Relaxed structures from a DFT study of the reaction H(g) + F* → HF(g) (abstraction by a radical) at a surface C atom on otherwise H-covered 4H-SiC(000-1); a neighbouring C bears H

They can include metastable forms, forms that only their symmetry keeps from distorting, and reference structures, such as a clean host or a free molecule. Many lattices were held, and may come from another functional. Learned potentials proposed many of the starting structures, and made any amorphous part.

A slab (48 C, 1 F, 23 H and 48 Si atoms), relaxed in r2SCAN+rVV10 with the first 36 atoms held:
120
Lattice="10.6518 0 0 -5.3259 9.2247 0 0 0 27.5" pbc="T T F"
H 3.551 0 6
H 8.877 0 6
H 0.888 1.538 6
H 6.213 1.538 6
H -1.775 3.075 6
H 3.551 3.075 6
H 0.888 4.612 6
H 6.213 4.612 6
H -1.775 6.15 6
H 3.551 6.15 6
H -4.438 7.687 6
H 0.888 7.687 6
Si 3.551 0 7.49
Si 8.877 0 7.49
Si 0.888 1.538 7.49
Si 6.213 1.538 7.49
Si -1.775 3.075 7.49
Si 3.551 3.075 7.49
Si 0.888 4.612 7.49
Si 6.213 4.612 7.49
Si -1.775 6.15 7.49
Si 3.551 6.15 7.49
Si -4.438 7.687 7.49
Si 0.888 7.687 7.49
C 0 0 8.117
C 5.326 0 8.117
C 2.663 1.538 8.117
C 7.989 1.538 8.117
C 0 3.075 8.117
C 5.326 3.075 8.117
C -2.663 4.612 8.117
C 2.663 4.612 8.117
C 0 6.15 8.117
C 5.326 6.15 8.117
C -2.663 7.687 8.117
C 2.663 7.687 8.117
Si 0 0 10.007
Si 5.326 0 10.007
Si 2.663 1.537 10.007
Si 7.99 1.538 10.008
Si 0 3.075 10.008
Si 5.326 3.075 10.007
Si -2.662 4.612 10.007
Si 2.662 4.613 10.006
Si 0 6.15 10.007
Si 5.326 6.15 10.008
Si -2.663 7.686 10.008
Si 2.663 7.688 10.007
C 3.55 -0.001 10.64
C 8.877 0 10.642
C 0.887 1.537 10.64
C 6.214 1.537 10.64
C -1.775 3.075 10.642
C 3.551 3.075 10.638
C 0.887 4.613 10.64
C 6.214 4.612 10.64
C -1.775 6.15 10.642
C 3.55 6.15 10.64
C -4.438 7.687 10.642
C 0.887 7.688 10.642
Si 8.877 0 12.527
Si 0.886 1.534 12.523
Si 6.217 1.538 12.523
Si -1.775 3.075 12.527
Si 3.55 3.075 12.519
Si 0.886 4.616 12.523
Si 6.217 4.612 12.523
Si -1.775 6.15 12.527
Si 3.549 6.152 12.523
Si -4.439 7.687 12.527
Si 0.887 7.688 12.527
Si -1.777 9.222 12.523
C 4.438 1.538 13.147
C 1.775 3.075 13.147
C 4.438 4.612 13.147
C 1.775 0 13.156
C 7.101 0.001 13.157
C -0.887 1.538 13.157
C 7.101 3.075 13.155
C -0.887 4.613 13.157
C -3.551 6.149 13.156
C 1.775 6.15 13.155
C -0.888 7.688 13.157
C 4.438 7.687 13.157
Si 1.776 0.002 15.049
Si 7.102 0 15.05
Si -0.889 1.537 15.05
Si 4.449 1.519 15.031
Si 1.754 3.075 15.031
Si 7.099 3.075 15.049
Si -0.889 4.613 15.049
Si 4.449 4.631 15.031
Si 1.776 6.148 15.049
Si -3.55 6.151 15.049
Si -0.887 7.687 15.05
Si 4.439 7.689 15.05
C 3.551 0 15.644
C 8.877 0 15.645
C 0.887 1.539 15.644
C 6.213 1.537 15.644
C 3.551 3.075 15.605
C 8.875 3.075 15.643
C 0.887 4.612 15.644
C 6.213 4.613 15.644
C -1.775 6.15 15.644
C 3.551 6.15 15.644
C -4.437 7.689 15.643
C 0.888 7.686 15.643
H 3.557 0.015 16.746
H 8.877 0.001 16.747
H 6.198 1.539 16.746
H 0.896 1.55 16.746
H 8.875 3.075 16.746
H 0.896 4.6 16.746
H 6.197 4.611 16.746
H 3.557 6.136 16.746
H -1.776 6.151 16.747
H -4.437 7.688 16.746
H 0.889 7.686 16.746
F 3.551 3.075 17.069

A slab (48 C, 1 F, 24 H and 48 Si atoms, net moment 1 μB), relaxed in r2SCAN+rVV10 with the first 36 atoms held:
121
Lattice="10.6518 0 0 -5.3259 9.2247 0 0 0 27.5" pbc="T T F"
H 3.551 0 6
H 8.877 0 6
H 0.888 1.538 6
H 6.213 1.538 6
H -1.775 3.075 6
H 3.551 3.075 6
H 0.888 4.612 6
H 6.213 4.612 6
H -1.775 6.15 6
H 3.551 6.15 6
H -4.438 7.687 6
H 0.888 7.687 6
Si 3.551 0 7.49
Si 8.877 0 7.49
Si 0.888 1.538 7.49
Si 6.213 1.538 7.49
Si -1.775 3.075 7.49
Si 3.551 3.075 7.49
Si 0.888 4.612 7.49
Si 6.213 4.612 7.49
Si -1.775 6.15 7.49
Si 3.551 6.15 7.49
Si -4.438 7.687 7.49
Si 0.888 7.687 7.49
C 0 0 8.117
C 5.326 0 8.117
C 2.663 1.538 8.117
C 7.989 1.538 8.117
C 0 3.075 8.117
C 5.326 3.075 8.117
C -2.663 4.612 8.117
C 2.663 4.612 8.117
C 0 6.15 8.117
C 5.326 6.15 8.117
C -2.663 7.687 8.117
C 2.663 7.687 8.117
Si 0 -0.001 10.007
Si 5.326 0 10.007
Si 2.662 1.537 10.007
Si 7.99 1.538 10.008
Si 0 3.075 10.008
Si 5.327 3.075 10.007
Si -2.662 4.612 10.007
Si 2.663 4.613 10.006
Si 0 6.151 10.008
Si 5.326 6.15 10.008
Si -2.663 7.687 10.008
Si 2.663 7.688 10.008
C 3.55 0 10.64
C 8.877 0 10.643
C 0.887 1.537 10.641
C 6.214 1.537 10.64
C -1.775 3.075 10.643
C 3.551 3.075 10.639
C 0.887 4.613 10.641
C 6.214 4.613 10.641
C -1.775 6.15 10.642
C 3.55 6.15 10.641
C -4.439 7.687 10.642
C 0.888 7.688 10.642
Si 8.877 0 12.528
Si 0.886 1.535 12.524
Si 6.217 1.538 12.523
Si -1.775 3.075 12.528
Si 3.551 3.075 12.519
Si 0.886 4.616 12.524
Si 6.217 4.613 12.524
Si -1.776 6.15 12.527
Si 3.549 6.153 12.524
Si -4.439 7.687 12.527
Si 0.888 7.688 12.527
Si -1.777 9.222 12.523
C 4.438 1.538 13.147
C 1.775 3.075 13.147
C 4.438 4.612 13.148
C 1.775 0 13.156
C 7.101 0.001 13.158
C -0.888 1.538 13.158
C 7.101 3.075 13.156
C -0.887 4.613 13.157
C -3.551 6.15 13.158
C 1.775 6.15 13.156
C -0.888 7.687 13.157
C 4.438 7.687 13.158
Si 1.776 0.002 15.049
Si 4.45 1.519 15.031
Si 1.753 3.076 15.031
Si 7.099 3.076 15.049
Si 4.449 4.632 15.033
Si -0.887 7.685 15.05
Si 7.102 -0.001 15.051
Si 9.762 1.538 15.052
Si -0.889 4.613 15.051
Si 1.776 6.149 15.051
Si -3.55 6.151 15.052
Si 4.439 7.689 15.052
C 3.552 0 15.642
C 8.876 0 15.647
C 0.887 1.539 15.643
C 6.213 1.537 15.645
C 3.55 3.075 15.607
C 8.874 3.076 15.644
C 0.887 4.612 15.646
C 6.213 4.613 15.646
C -1.775 6.15 15.646
C 3.551 6.15 15.646
C -4.437 7.689 15.645
C 0.889 7.686 15.645
H 3.555 0.012 16.745
H 8.877 0 16.75
H 6.2 1.541 16.747
H 0.899 1.55 16.746
H 8.867 3.079 16.746
H 0.896 4.6 16.748
H 6.199 4.611 16.748
H 3.557 6.137 16.748
H -1.775 6.151 16.749
H -4.435 7.692 16.748
H 0.889 7.684 16.747
F 3.549 3.072 17.07
H 2.175 0.883 18.408

A slab (48 C, 1 F, 24 H and 48 Si atoms, net moment 1 μB), relaxed in r2SCAN+rVV10 with the first 36 atoms held:
121
Lattice="10.6518 0 0 -5.3259 9.2247 0 0 0 27.5" pbc="T T F"
H 3.551 0 6
H 8.877 0 6
H 0.888 1.538 6
H 6.213 1.538 6
H -1.775 3.075 6
H 3.551 3.075 6
H 0.888 4.612 6
H 6.213 4.612 6
H -1.775 6.15 6
H 3.551 6.15 6
H -4.438 7.687 6
H 0.888 7.687 6
Si 3.551 0 7.49
Si 8.877 0 7.49
Si 0.888 1.538 7.49
Si 6.213 1.538 7.49
Si -1.775 3.075 7.49
Si 3.551 3.075 7.49
Si 0.888 4.612 7.49
Si 6.213 4.612 7.49
Si -1.775 6.15 7.49
Si 3.551 6.15 7.49
Si -4.438 7.687 7.49
Si 0.888 7.687 7.49
C 0 0 8.117
C 5.326 0 8.117
C 2.663 1.538 8.117
C 7.989 1.538 8.117
C 0 3.075 8.117
C 5.326 3.075 8.117
C -2.663 4.612 8.117
C 2.663 4.612 8.117
C 0 6.15 8.117
C 5.326 6.15 8.117
C -2.663 7.687 8.117
C 2.663 7.687 8.117
Si 5.326 0 10.007
Si 2.663 1.538 10.008
Si 7.99 1.538 10.008
Si 0 3.075 10.008
Si 5.326 3.075 10.008
Si -2.662 4.612 10.007
Si 2.663 4.612 10.007
Si -0.001 6.151 10.008
Si 5.326 6.15 10.008
Si -2.664 7.686 10.008
Si 2.662 7.688 10.008
Si 5.325 9.224 10.007
C 3.55 -0.001 10.64
C 8.877 0 10.642
C 0.887 1.537 10.64
C 6.214 1.537 10.64
C -1.775 3.075 10.642
C 3.551 3.075 10.642
C 0.887 4.613 10.64
C 6.214 4.613 10.64
C -1.775 6.15 10.642
C 3.55 6.151 10.64
C -4.439 7.687 10.642
C 0.887 7.688 10.642
Si 8.876 0 12.527
Si 0.884 1.533 12.524
Si 6.219 1.536 12.524
Si -1.775 3.075 12.527
Si 3.551 3.075 12.529
Si 0.884 4.617 12.524
Si 6.219 4.614 12.524
Si -1.775 6.15 12.527
Si 3.549 6.155 12.524
Si -4.439 7.687 12.527
Si 0.887 7.688 12.527
Si -1.777 9.219 12.524
C 4.441 1.532 13.143
C 1.769 3.075 13.143
C 4.442 4.618 13.144
C 1.775 0 13.156
C 7.102 -0.001 13.157
C 9.763 1.537 13.157
C 7.101 3.075 13.156
C -0.889 4.613 13.157
C -3.55 6.15 13.157
C 1.775 6.15 13.156
C -0.888 7.686 13.157
C 4.438 7.689 13.157
Si 4.449 1.519 15.046
Si 1.752 3.075 15.046
Si 7.1 3.075 15.05
Si 4.448 4.63 15.048
Si 1.775 6.149 15.05
Si 1.775 0.001 15.05
Si 9.762 1.537 15.051
Si -0.89 4.613 15.051
Si -3.549 6.152 15.05
Si -0.887 7.686 15.051
Si 4.439 7.69 15.051
Si 1.777 9.223 15.051
C 3.55 3.075 15.478
C 8.876 0 15.646
C 0.885 1.536 15.647
C 6.216 1.537 15.647
C 8.875 3.075 15.644
C 0.885 4.615 15.647
C 6.216 4.613 15.647
C -1.776 6.15 15.646
C 3.55 6.153 15.647
C -4.438 7.688 15.644
C 0.888 7.686 15.644
C -1.776 9.222 15.647
H 3.552 0.006 16.749
H 8.876 0 16.749
H 0.892 1.542 16.749
H 6.209 1.537 16.749
H 8.875 3.075 16.747
H 0.889 4.608 16.749
H 6.212 4.613 16.75
H 3.551 6.148 16.75
H -1.776 6.15 16.749
H -4.437 7.689 16.747
H 0.888 7.686 16.747
H 3.461 2.965 17.264
F 3.394 2.881 18.214

A slab (48 C, 1 F, 24 H and 48 Si atoms, net moment 1 μB), relaxed in r2SCAN+rVV10 with the first 36 atoms held:
121
Lattice="10.6518 0 0 -5.3259 9.2247 0 0 0 27.5" pbc="T T F"
H 3.551 0 6
H 8.877 0 6
H 0.888 1.538 6
H 6.213 1.538 6
H -1.775 3.075 6
H 3.551 3.075 6
H 0.888 4.612 6
H 6.213 4.612 6
H -1.775 6.15 6
H 3.551 6.15 6
H -4.438 7.687 6
H 0.888 7.687 6
Si 3.551 0 7.49
Si 8.877 0 7.49
Si 0.888 1.538 7.49
Si 6.213 1.538 7.49
Si -1.775 3.075 7.49
Si 3.551 3.075 7.49
Si 0.888 4.612 7.49
Si 6.213 4.612 7.49
Si -1.775 6.15 7.49
Si 3.551 6.15 7.49
Si -4.438 7.687 7.49
Si 0.888 7.687 7.49
C 0 0 8.117
C 5.326 0 8.117
C 2.663 1.538 8.117
C 7.989 1.538 8.117
C 0 3.075 8.117
C 5.326 3.075 8.117
C -2.663 4.612 8.117
C 2.663 4.612 8.117
C 0 6.15 8.117
C 5.326 6.15 8.117
C -2.663 7.687 8.117
C 2.663 7.687 8.117
Si 0 -0.001 10.007
Si 5.326 0 10.007
Si 2.663 1.537 10.007
Si 7.99 1.537 10.008
Si 0 3.075 10.008
Si 5.327 3.075 10.007
Si -2.662 4.612 10.007
Si 2.663 4.613 10.006
Si 0 6.151 10.008
Si 5.326 6.15 10.008
Si -2.663 7.687 10.008
Si 2.663 7.688 10.008
C 3.55 -0.001 10.641
C 8.877 0 10.642
C 0.887 1.537 10.641
C 6.214 1.537 10.641
C -1.775 3.075 10.642
C 3.551 3.075 10.639
C 0.887 4.613 10.641
C 6.214 4.612 10.641
C -1.775 6.15 10.642
C 3.55 6.15 10.641
C -4.438 7.687 10.642
C 0.887 7.688 10.642
Si 8.877 0 12.527
Si 0.886 1.534 12.524
Si 6.217 1.537 12.524
Si -1.775 3.075 12.527
Si 3.551 3.075 12.52
Si 0.886 4.616 12.523
Si 6.217 4.612 12.524
Si -1.775 6.15 12.527
Si 3.549 6.153 12.524
Si -4.439 7.687 12.527
Si 0.887 7.688 12.527
Si -1.777 9.222 12.524
C 4.438 1.538 13.147
C 1.775 3.075 13.147
C 4.438 4.612 13.148
C 1.775 0 13.156
C 7.101 0.001 13.157
C -0.887 1.537 13.157
C 7.101 3.075 13.156
C -0.888 4.613 13.156
C -3.55 6.15 13.157
C 1.776 6.15 13.156
C -0.888 7.688 13.157
C 4.438 7.687 13.158
Si 4.449 1.519 15.032
Si 1.753 3.075 15.031
Si -0.89 4.613 15.05
Si 4.449 4.632 15.033
Si 1.776 6.148 15.049
Si 1.776 0.002 15.05
Si 7.102 -0.001 15.051
Si 9.763 1.537 15.051
Si 7.099 3.075 15.05
Si -3.55 6.151 15.051
Si -0.887 7.687 15.051
Si 4.439 7.689 15.051
C 3.551 0 15.645
C 8.876 0 15.647
C 0.887 1.538 15.645
C 6.213 1.537 15.646
C 3.55 3.075 15.607
C 8.875 3.075 15.645
C 0.886 4.612 15.642
C 6.214 4.613 15.646
C -1.775 6.15 15.646
C 3.551 6.15 15.646
C -4.437 7.689 15.645
C 0.889 7.686 15.644
H 3.557 0.014 16.747
H 8.876 0 16.749
H 6.198 1.539 16.748
H 0.897 1.551 16.747
H -1.776 3.076 16.748
H 0.897 4.602 16.745
H 6.204 4.611 16.747
H -1.774 6.15 16.749
H 3.556 6.136 16.748
H -4.437 7.689 16.748
H 0.889 7.684 16.747
F 3.553 3.072 17.07
H 2.033 4.771 18.72
